Relaxed structures from a DFT study of these cases:
- MoO2Cl2 adsorbed on bare cubic TaN(100), distorted
- the reaction MoO2Cl2 → MoO2Cl* + Cl* on bare cubic TaN(100), distorted
- the reaction MoO2Cl2 → MoOCl2* + O* on bare cubic TaN(100), distorted

They can include metastable forms and reference structures, such as a clean host or a free molecule. Learned potentials proposed many of the starting structures, and made any amorphous part.

A slab (Cl2MoN48O2Ta48), relaxed in r2SCAN+rVV10 with the first 32 atoms held:
101
Lattice="12.4087 0 0 0 12.4087 0 0 0 22.5" pbc="T T F"
N 0 0 6
N 3.102 0 6
N 6.204 0 6
N 9.306 0 6
Ta 1.551 1.551 6
Ta 4.653 1.551 6
Ta 7.755 1.551 6
Ta 10.858 1.551 6
N 0 3.102 6
N 3.102 3.102 6
N 6.204 3.102 6
N 9.306 3.102 6
Ta 1.551 4.653 6
Ta 4.653 4.653 6
Ta 7.755 4.653 6
Ta 10.858 4.653 6
N 0 6.204 6
N 3.102 6.204 6
N 6.204 6.204 6
N 9.306 6.204 6
Ta 1.551 7.755 6
Ta 4.653 7.755 6
Ta 7.755 7.755 6
Ta 10.858 7.755 6
N 0 9.306 6
N 3.102 9.306 6
N 6.204 9.306 6
N 9.306 9.306 6
Ta 1.551 10.858 6
Ta 4.653 10.858 6
Ta 7.755 10.858 6
Ta 10.858 10.858 6
Ta 9.139 -0.001 8.109
N 4.575 1.372 8.096
N 10.823 1.382 8.141
N 1.6 1.748 8.106
N 7.774 1.725 8.134
Ta 9.445 3.131 8.122
N 1.593 4.48 8.096
N 10.887 4.828 8.116
N 4.697 4.852 8.062
Ta 6.441 6.203 8.088
Ta 9.162 6.203 8.1
N 4.697 7.554 8.062
N 10.887 7.579 8.116
N 1.593 7.927 8.096
Ta 9.444 9.275 8.122
N 1.6 10.657 8.106
N 7.773 10.681 8.134
N 4.576 11.034 8.096
N 10.822 11.023 8.14
Ta 6.285 -0.001 8.207
Ta 3.307 3.138 8.202
Ta 6.053 3.111 8.201
Ta 12.315 3.095 8.215
N 7.772 4.496 8.193
Ta 0.181 6.203 8.197
Ta 2.962 6.203 8.188
N 7.772 7.911 8.193
Ta 3.308 9.268 8.201
Ta 6.053 9.295 8.201
Ta 12.315 9.311 8.215
Ta 0.128 12.407 8.156
Ta 2.865 12.407 8.158
Ta 4.78 1.436 10.216
Ta 7.632 1.427 10.236
Ta 1.45 1.637 10.223
Ta 10.993 1.641 10.233
Ta 10.991 4.537 10.216
Ta 1.433 4.576 10.221
Ta 1.433 7.83 10.221
Ta 10.991 7.868 10.215
Ta 1.45 10.768 10.223
Ta 10.993 10.764 10.232
Ta 4.78 10.969 10.215
Ta 7.632 10.977 10.236
Ta 4.604 4.519 10.254
N 3.067 6.202 10.345
N 6.065 6.202 10.296
N 9.411 6.203 10.264
Ta 4.604 7.885 10.254
N 3.087 3.011 10.431
N 6.27 3.099 10.428
N 9.345 3.079 10.354
N 6.27 9.306 10.428
N 9.344 9.327 10.354
N 3.087 9.393 10.431
N 3.066 12.407 10.357
N 9.302 12.407 10.352
N 12.4 6.202 10.532
N 12.387 12.407 10.546
Ta 7.769 4.745 10.59
Ta 7.769 7.66 10.589
N 0.016 3.092 10.909
N 0.016 9.313 10.909
N 6.195 12.407 10.961
Mo 6.65 6.202 12.35
O 7.962 4.765 12.483
O 7.962 7.639 12.482
Cl 4.728 4.532 12.758
Cl 4.728 7.873 12.757

A slab (Cl2MoN48O2Ta48), relaxed in r2SCAN+rVV10 with the first 32 atoms held:
101
Lattice="12.4087 0 0 0 12.4087 0 0 0 22.5" pbc="T T F"
N 0 0 6
N 3.102 0 6
N 6.204 0 6
N 9.306 0 6
Ta 1.551 1.551 6
Ta 4.653 1.551 6
Ta 7.755 1.551 6
Ta 10.858 1.551 6
N 0 3.102 6
N 3.102 3.102 6
N 6.204 3.102 6
N 9.306 3.102 6
Ta 1.551 4.653 6
Ta 4.653 4.653 6
Ta 7.755 4.653 6
Ta 10.858 4.653 6
N 0 6.204 6
N 3.102 6.204 6
N 6.204 6.204 6
N 9.306 6.204 6
Ta 1.551 7.755 6
Ta 4.653 7.755 6
Ta 7.755 7.755 6
Ta 10.858 7.755 6
N 0 9.306 6
N 3.102 9.306 6
N 6.204 9.306 6
N 9.306 9.306 6
Ta 1.551 10.858 6
Ta 4.653 10.858 6
Ta 7.755 10.858 6
Ta 10.858 10.858 6
Ta 9.137 0.028 8.106
N 4.592 1.368 8.1
N 10.834 1.388 8.145
N 1.577 1.719 8.107
Ta 9.437 3.113 8.116
N 1.589 4.453 8.084
N 7.761 4.504 8.128
N 4.617 4.849 8.084
N 10.829 4.829 8.123
Ta 0.161 6.201 8.145
Ta 2.884 6.196 8.13
Ta 9.162 6.233 8.126
N 4.595 7.581 8.097
N 7.745 7.949 8.12
Ta 9.469 9.32 8.123
Ta 12.212 9.319 8.058
N 7.748 10.7 8.138
N 4.592 11.036 8.1
Ta 2.867 12.396 8.119
Ta 6.284 0.012 8.221
N 7.751 1.741 8.159
Ta 3.311 3.111 8.164
Ta 6.059 3.108 8.197
Ta 12.306 3.093 8.228
Ta 6.296 6.219 8.204
N 10.847 7.607 8.161
N 1.528 7.921 8.155
Ta 3.243 9.306 8.165
Ta 6.036 9.315 8.194
N 1.532 10.671 8.162
N 10.811 11.033 8.192
Ta 0.113 12.372 8.269
Ta 4.747 1.498 10.215
Ta 7.603 1.465 10.247
Ta 1.424 1.66 10.229
Ta 10.971 4.541 10.218
Ta 1.409 4.56 10.193
Ta 4.739 4.722 10.204
Ta 7.624 4.756 10.227
Ta 4.779 7.703 10.205
Ta 7.61 7.668 10.218
N 12.394 9.186 10.229
Ta 4.768 10.94 10.213
Ta 7.6 10.99 10.231
N 3.073 0.037 10.314
N 9.268 0.027 10.327
Ta 10.95 1.712 10.254
N 3.126 9.311 10.343
N 9.29 9.302 10.299
N 3.128 3.112 10.391
N 9.283 3.123 10.366
N 3.076 6.199 10.388
N 9.297 6.208 10.404
N 12.371 6.225 10.377
Ta 1.411 10.903 10.429
Ta 1.656 7.731 10.529
Ta 10.949 10.874 10.466
N 12.346 0.143 10.56
N 6.22 3.127 10.569
Ta 10.749 7.727 10.59
N 6.23 9.316 10.55
N 6.153 0.022 10.908
N 0.001 3.123 10.936
N 6.171 6.206 10.891
O 1.37 7.965 12.328
Mo 12.392 9.499 12.282
O 10.972 7.959 12.381
Cl 1.696 11.116 12.89
Cl 10.65 11.088 12.904

A slab (Cl2MoN48O2Ta48), relaxed in r2SCAN+rVV10 with the first 32 atoms held:
101
Lattice="12.4087 0 0 0 12.4087 0 0 0 22.5" pbc="T T F"
N 0 0 6
N 3.102 0 6
N 6.204 0 6
N 9.306 0 6
Ta 1.551 1.551 6
Ta 4.653 1.551 6
Ta 7.755 1.551 6
Ta 10.858 1.551 6
N 0 3.102 6
N 3.102 3.102 6
N 6.204 3.102 6
N 9.306 3.102 6
Ta 1.551 4.653 6
Ta 4.653 4.653 6
Ta 7.755 4.653 6
Ta 10.858 4.653 6
N 0 6.204 6
N 3.102 6.204 6
N 6.204 6.204 6
N 9.306 6.204 6
Ta 1.551 7.755 6
Ta 4.653 7.755 6
Ta 7.755 7.755 6
Ta 10.858 7.755 6
N 0 9.306 6
N 3.102 9.306 6
N 6.204 9.306 6
N 9.306 9.306 6
Ta 1.551 10.858 6
Ta 4.653 10.858 6
Ta 7.755 10.858 6
Ta 10.858 10.858 6
Ta 9.16 0.006 8.121
N 4.6 1.354 8.078
N 10.839 1.398 8.146
N 7.801 1.725 8.122
N 1.589 1.756 8.088
Ta 3.327 3.106 8.127
Ta 6.059 3.082 8.143
Ta 9.464 3.141 8.125
N 1.611 4.488 8.099
N 10.877 4.854 8.116
Ta 6.421 6.177 8.073
Ta 9.144 6.216 8.12
N 4.701 7.556 8.06
N 10.866 7.602 8.128
N 1.594 7.929 8.096
Ta 9.464 9.335 8.105
N 1.614 10.675 8.11
N 4.592 11.021 8.11
N 10.856 11.051 8.142
Ta 0.142 0.01 8.175
Ta 2.882 0.007 8.16
Ta 12.317 3.114 8.213
N 7.781 4.486 8.183
N 4.691 4.811 8.168
Ta 0.173 6.214 8.2
Ta 2.972 6.205 8.167
N 7.782 7.929 8.183
Ta 3.301 9.267 8.197
Ta 12.326 9.321 8.216
N 7.771 10.693 8.154
Ta 6.297 12.402 8.217
Ta 6.078 9.277 8.251
Ta 7.661 1.425 10.219
Ta 4.799 1.454 10.191
Ta 1.466 1.633 10.205
Ta 11.013 1.645 10.241
Ta 10.983 4.547 10.216
Ta 1.42 4.598 10.207
Ta 1.439 7.845 10.221
Ta 4.609 7.939 10.248
Ta 11.016 7.873 10.226
Ta 1.451 10.782 10.229
Ta 10.994 10.762 10.234
Ta 4.788 10.987 10.238
N 3.086 6.185 10.341
N 6.072 6.247 10.265
N 9.404 6.201 10.291
N 9.347 9.313 10.326
Ta 7.629 10.988 10.258
N 3.08 0.024 10.372
N 3.147 3.108 10.38
N 6.25 3.117 10.368
N 9.344 3.081 10.358
N 3.084 9.416 10.438
N 9.318 12.403 10.359
N 12.4 6.216 10.541
Ta 7.758 7.652 10.462
N 6.279 9.34 10.508
N 12.4 0.011 10.555
Ta 4.606 4.63 10.557
Ta 7.775 4.716 10.57
N 0.028 3.103 10.893
N 0.027 9.324 10.926
N 6.206 0.026 10.967
Mo 6.516 6.062 12.301
O 4.912 4.775 12.366
O 7.871 4.662 12.469
Cl 4.682 7.827 12.753
Cl 8.184 7.753 12.884

A slab (Cl2MoN48O2Ta48), relaxed in r2SCAN+rVV10 with the first 32 atoms held:
101
Lattice="12.4087 0 0 0 12.4087 0 0 0 22.5" pbc="T T F"
N 0 0 6
N 3.102 0 6
N 6.204 0 6
N 9.306 0 6
Ta 1.551 1.551 6
Ta 4.653 1.551 6
Ta 7.755 1.551 6
Ta 10.858 1.551 6
N 0 3.102 6
N 3.102 3.102 6
N 6.204 3.102 6
N 9.306 3.102 6
Ta 1.551 4.653 6
Ta 4.653 4.653 6
Ta 7.755 4.653 6
Ta 10.858 4.653 6
N 0 6.204 6
N 3.102 6.204 6
N 6.204 6.204 6
N 9.306 6.204 6
Ta 1.551 7.755 6
Ta 4.653 7.755 6
Ta 7.755 7.755 6
Ta 10.858 7.755 6
N 0 9.306 6
N 3.102 9.306 6
N 6.204 9.306 6
N 9.306 9.306 6
Ta 1.551 10.858 6
Ta 4.653 10.858 6
Ta 7.755 10.858 6
Ta 10.858 10.858 6
Ta 2.911 0.001 8.143
N 10.816 1.36 8.131
N 1.581 1.742 8.093
N 7.788 1.656 8.142
Ta 3.31 3.077 8.13
Ta 6.03 3.057 8.065
Ta 9.435 3.099 8.133
N 1.565 4.455 8.091
N 10.819 4.839 8.128
Ta 2.917 6.167 8.14
Ta 9.115 6.22 8.116
N 4.6 7.541 8.115
N 10.812 7.616 8.133
N 1.598 7.893 8.107
N 7.781 7.961 8.088
Ta 3.267 9.297 8.133
Ta 9.436 9.383 8.136
N 1.579 10.687 8.105
N 7.666 10.705 8.11
N 4.641 11.043 8.118
N 10.93 11.029 8.141
Ta 9.171 12.32 8.126
Ta 0.156 0.008 8.212
N 4.613 1.365 8.203
Ta 12.299 3.09 8.202
N 7.74 4.489 8.153
N 4.654 4.792 8.161
Ta 0.128 6.197 8.195
Ta 6.357 6.197 8.151
Ta 6.058 9.302 8.23
Ta 12.331 9.302 8.234
Ta 6.305 0.054 8.329
Ta 1.444 1.587 10.2
Ta 10.986 1.634 10.229
N 6.204 3.205 10.234
Ta 10.999 4.542 10.223
Ta 1.422 4.588 10.196
Ta 1.411 7.843 10.228
Ta 4.761 7.826 10.203
Ta 7.649 7.776 10.173
Ta 10.976 7.866 10.236
Ta 4.715 10.719 10.232
Ta 10.961 10.744 10.245
Ta 1.436 10.769 10.229
Ta 7.699 10.804 10.222
N 3.117 3.096 10.323
N 3.074 6.172 10.348
N 9.313 6.194 10.33
N 3.074 12.387 10.309
N 9.319 12.375 10.305
Ta 7.655 1.477 10.435
N 9.326 3.09 10.357
N 6.17 6.177 10.416
Ta 4.777 1.494 10.487
Ta 7.838 4.719 10.527
N 3.104 9.267 10.454
N 9.306 9.283 10.452
Ta 4.58 4.704 10.595
N 12.364 6.203 10.556
N 6.157 12.23 10.609
N 12.376 12.392 10.559
N 6.234 9.294 10.767
N 0.033 3.086 10.875
N 0.006 9.307 10.936
Mo 6.213 2.882 12.284
O 7.589 4.436 12.322
O 4.795 4.431 12.379
Cl 4.479 1.294 12.928
Cl 7.929 1.272 12.896

A slab (Cl2MoN48O2Ta48), relaxed in r2SCAN+rVV10 with the first 32 atoms held:
101
Lattice="12.4087 0 0 0 12.4087 0 0 0 22.5" pbc="T T F"
N 0 0 6
N 3.102 0 6
N 6.204 0 6
N 9.306 0 6
Ta 1.551 1.551 6
Ta 4.653 1.551 6
Ta 7.755 1.551 6
Ta 10.858 1.551 6
N 0 3.102 6
N 3.102 3.102 6
N 6.204 3.102 6
N 9.306 3.102 6
Ta 1.551 4.653 6
Ta 4.653 4.653 6
Ta 7.755 4.653 6
Ta 10.858 4.653 6
N 0 6.204 6
N 3.102 6.204 6
N 6.204 6.204 6
N 9.306 6.204 6
Ta 1.551 7.755 6
Ta 4.653 7.755 6
Ta 7.755 7.755 6
Ta 10.858 7.755 6
N 0 9.306 6
N 3.102 9.306 6
N 6.204 9.306 6
N 9.306 9.306 6
Ta 1.551 10.858 6
Ta 4.653 10.858 6
Ta 7.755 10.858 6
Ta 10.858 10.858 6
N 4.687 1.376 8.138
N 1.429 1.748 8.086
N 7.732 1.739 8.05
Ta 6.053 3.119 8.144
Ta 9.449 3.137 8.084
Ta 12.134 3.118 8.127
N 1.443 4.475 8.088
N 4.689 4.842 8.132
Ta 6.361 6.245 8.141
Ta 9.141 6.188 8.146
N 4.597 7.548 8.119
N 10.856 7.577 8.127
N 1.652 7.928 8.089
N 7.855 7.95 8.079
Ta 3.33 9.31 8.147
Ta 9.523 9.321 8.147
N 1.655 10.697 8.089
N 7.85 10.694 8.097
N 4.62 11.07 8.146
N 10.839 11.062 8.129
Ta 2.933 0.049 8.162
Ta 9.156 0.048 8.175
N 10.846 1.398 8.182
Ta 3.158 3.105 8.187
N 7.714 4.53 8.177
N 10.863 4.874 8.163
Ta 0.18 6.244 8.161
Ta 2.93 6.161 8.175
Ta 6.144 9.321 8.167
Ta 12.353 9.315 8.194
Ta 0.154 12.39 8.171
Ta 6.359 12.401 8.222
Ta 7.645 1.398 10.223
Ta 1.657 1.64 10.195
Ta 4.487 1.646 10.227
Ta 4.504 4.53 10.226
Ta 1.68 4.59 10.195
Ta 1.461 7.868 10.205
Ta 4.768 7.85 10.213
Ta 7.644 7.865 10.184
Ta 11.012 7.9 10.226
Ta 1.456 10.777 10.207
Ta 4.786 10.756 10.248
Ta 7.643 10.755 10.221
Ta 10.998 10.76 10.225
N 0.025 3.099 10.337
N 9.127 3.108 10.263
N 9.262 6.227 10.325
N 9.333 12.386 10.348
N 0.006 0.062 10.407
N 6.164 3.129 10.384
Ta 10.834 4.582 10.419
N 0.003 6.176 10.352
N 6.198 6.151 10.404
N 3.13 6.271 10.414
N 3.141 9.307 10.435
N 9.34 9.312 10.426
N 3.101 12.357 10.41
N 6.086 12.395 10.486
Ta 10.813 1.624 10.662
Ta 7.737 4.713 10.72
N 3.057 3.107 10.932
N 0.038 9.317 10.938
N 6.218 9.297 10.939
Mo 9.547 3.114 12.31
O 10.924 1.671 12.534
O 7.946 4.572 12.505
Cl 7.719 1.443 12.742
Cl 11.172 4.788 12.857

A slab (Cl2MoN48O2Ta48), relaxed in r2SCAN+rVV10 with the first 32 atoms held:
101
Lattice="12.4087 0 0 0 12.4087 0 0 0 22.5" pbc="T T F"
N 0 0 6
N 3.102 0 6
N 6.204 0 6
N 9.306 0 6
Ta 1.551 1.551 6
Ta 4.653 1.551 6
Ta 7.755 1.551 6
Ta 10.858 1.551 6
N 0 3.102 6
N 3.102 3.102 6
N 6.204 3.102 6
N 9.306 3.102 6
Ta 1.551 4.653 6
Ta 4.653 4.653 6
Ta 7.755 4.653 6
Ta 10.858 4.653 6
N 0 6.204 6
N 3.102 6.204 6
N 6.204 6.204 6
N 9.306 6.204 6
Ta 1.551 7.755 6
Ta 4.653 7.755 6
Ta 7.755 7.755 6
Ta 10.858 7.755 6
N 0 9.306 6
N 3.102 9.306 6
N 6.204 9.306 6
N 9.306 9.306 6
Ta 1.551 10.858 6
Ta 4.653 10.858 6
Ta 7.755 10.858 6
Ta 10.858 10.858 6
Ta 9.166 0.033 8.126
N 4.656 1.359 8.086
N 1.542 1.766 8.06
Ta 9.465 3.093 8.093
Ta 12.188 3.115 8.106
N 1.518 4.46 8.068
N 7.732 4.478 8.095
N 4.701 4.852 8.099
N 4.644 7.546 8.12
N 10.867 7.577 8.133
N 1.642 7.929 8.101
N 7.833 7.929 8.122
Ta 3.319 9.294 8.149
Ta 9.515 9.306 8.1
N 1.628 10.682 8.103
N 7.814 10.676 8.106
N 4.626 11.049 8.113
N 10.873 11.04 8.138
Ta 0.169 0.01 8.18
Ta 2.924 0.02 8.179
N 10.88 1.394 8.183
N 7.739 1.709 8.152
Ta 3.28 3.12 8.158
Ta 6.061 3.087 8.206
N 10.891 4.826 8.199
Ta 9.194 6.149 8.166
Ta 0.181 6.226 8.162
Ta 2.948 6.18 8.192
Ta 6.375 6.211 8.249
Ta 6.08 9.299 8.177
Ta 12.342 9.31 8.208
Ta 6.356 12.404 8.238
Ta 1.594 1.469 10.153
Ta 4.657 1.585 10.189
Ta 1.643 4.736 10.154
Ta 4.654 4.68 10.192
Ta 7.671 7.728 10.208
Ta 4.714 7.792 10.206
Ta 1.477 7.86 10.218
Ta 11.018 7.868 10.232
Ta 1.478 10.749 10.219
Ta 11.027 10.733 10.237
Ta 4.732 10.901 10.21
Ta 7.673 10.964 10.19
N 0.085 3.1 10.3
N 9.158 3.154 10.259
Ta 7.642 4.833 10.286
N 9.349 9.316 10.348
N 9.349 12.387 10.317
N 6.187 3.13 10.442
N 0.028 6.189 10.415
N 9.352 6.261 10.37
N 0.025 0 10.453
Ta 7.644 1.466 10.493
N 3.103 3.112 10.508
Ta 10.854 4.535 10.492
N 3.099 6.288 10.493
N 3.153 9.332 10.455
N 3.092 12.356 10.463
Ta 10.866 1.607 10.574
N 6.088 6.272 10.623
N 6.246 9.334 10.576
N 6.109 0.01 10.667
N 0.049 9.3 10.945
O 8.028 1.679 12.323
Mo 9.583 2.939 12.292
O 10.935 1.544 12.471
Cl 7.805 4.748 12.782
Cl 11.253 4.638 12.906

A slab (Cl2MoN48O2Ta48), relaxed in r2SCAN+rVV10 with the first 32 atoms held:
101
Lattice="12.4087 0 0 0 12.4087 0 0 0 22.5" pbc="T T F"
N 0 0 6
N 3.102 0 6
N 6.204 0 6
N 9.306 0 6
Ta 1.551 1.551 6
Ta 4.653 1.551 6
Ta 7.755 1.551 6
Ta 10.858 1.551 6
N 0 3.102 6
N 3.102 3.102 6
N 6.204 3.102 6
N 9.306 3.102 6
Ta 1.551 4.653 6
Ta 4.653 4.653 6
Ta 7.755 4.653 6
Ta 10.858 4.653 6
N 0 6.204 6
N 3.102 6.204 6
N 6.204 6.204 6
N 9.306 6.204 6
Ta 1.551 7.755 6
Ta 4.653 7.755 6
Ta 7.755 7.755 6
Ta 10.858 7.755 6
N 0 9.306 6
N 3.102 9.306 6
N 6.204 9.306 6
N 9.306 9.306 6
Ta 1.551 10.858 6
Ta 4.653 10.858 6
Ta 7.755 10.858 6
Ta 10.858 10.858 6
Ta 2.877 0.009 8.149
Ta 9.135 0.023 8.097
N 4.563 1.358 8.11
N 10.797 1.462 8.115
N 1.552 1.735 8.106
N 7.765 1.761 8.146
Ta 3.229 3.119 8.122
Ta 9.359 3.253 8.148
N 1.524 4.457 8.128
N 7.61 4.545 8.119
N 10.979 4.82 8.109
N 4.713 4.858 8.06
Ta 9.212 6.091 8.134
N 4.664 7.536 8.114
N 10.866 7.565 8.121
N 7.802 7.831 8.104
N 1.644 7.938 8.094
Ta 3.356 9.264 8.14
Ta 9.481 9.289 8.095
N 1.618 10.669 8.104
N 7.788 10.682 8.129
N 4.611 11.023 8.099
Ta 0.115 0.011 8.199
Ta 6.286 0.008 8.201
Ta 6.012 3.098 8.191
Ta 0.205 6.212 8.172
Ta 2.927 6.16 8.154
Ta 6.088 9.256 8.207
Ta 12.34 9.312 8.197
N 10.814 11.04 8.153
Ta 12.311 3.111 8.316
Ta 6.352 6.261 8.501
Ta 4.732 1.399 10.216
Ta 1.422 1.523 10.217
Ta 7.569 1.463 10.242
Ta 10.86 1.625 10.21
Ta 4.47 4.398 10.165
Ta 10.959 4.576 10.218
Ta 1.458 7.826 10.2
Ta 11.051 7.858 10.216
Ta 11.033 10.724 10.247
Ta 1.452 10.755 10.215
Ta 4.778 10.982 10.207
Ta 7.628 11.052 10.238
N 9.281 0.043 10.346
N 3.045 6.208 10.274
N 9.453 6.234 10.322
Ta 4.82 7.822 10.333
N 3.155 9.324 10.33
N 9.391 9.363 10.315
N 3.044 2.919 10.4
N 9.257 3.11 10.39
Ta 1.425 4.583 10.39
Ta 7.876 7.806 10.416
N 3.035 12.358 10.399
N 6.176 3.077 10.479
Ta 7.759 4.766 10.462
N 12.405 6.208 10.482
N 6.291 9.418 10.465
N 5.805 5.886 10.621
N 12.332 12.395 10.555
N 12.359 3.007 10.73
N 0.055 9.297 10.947
N 6.184 0.008 10.994
Mo 6.685 6.527 12.309
O 7.695 4.932 12.41
O 7.97 7.822 12.419
Cl 1.754 4.684 12.762
Cl 4.673 7.8 12.86
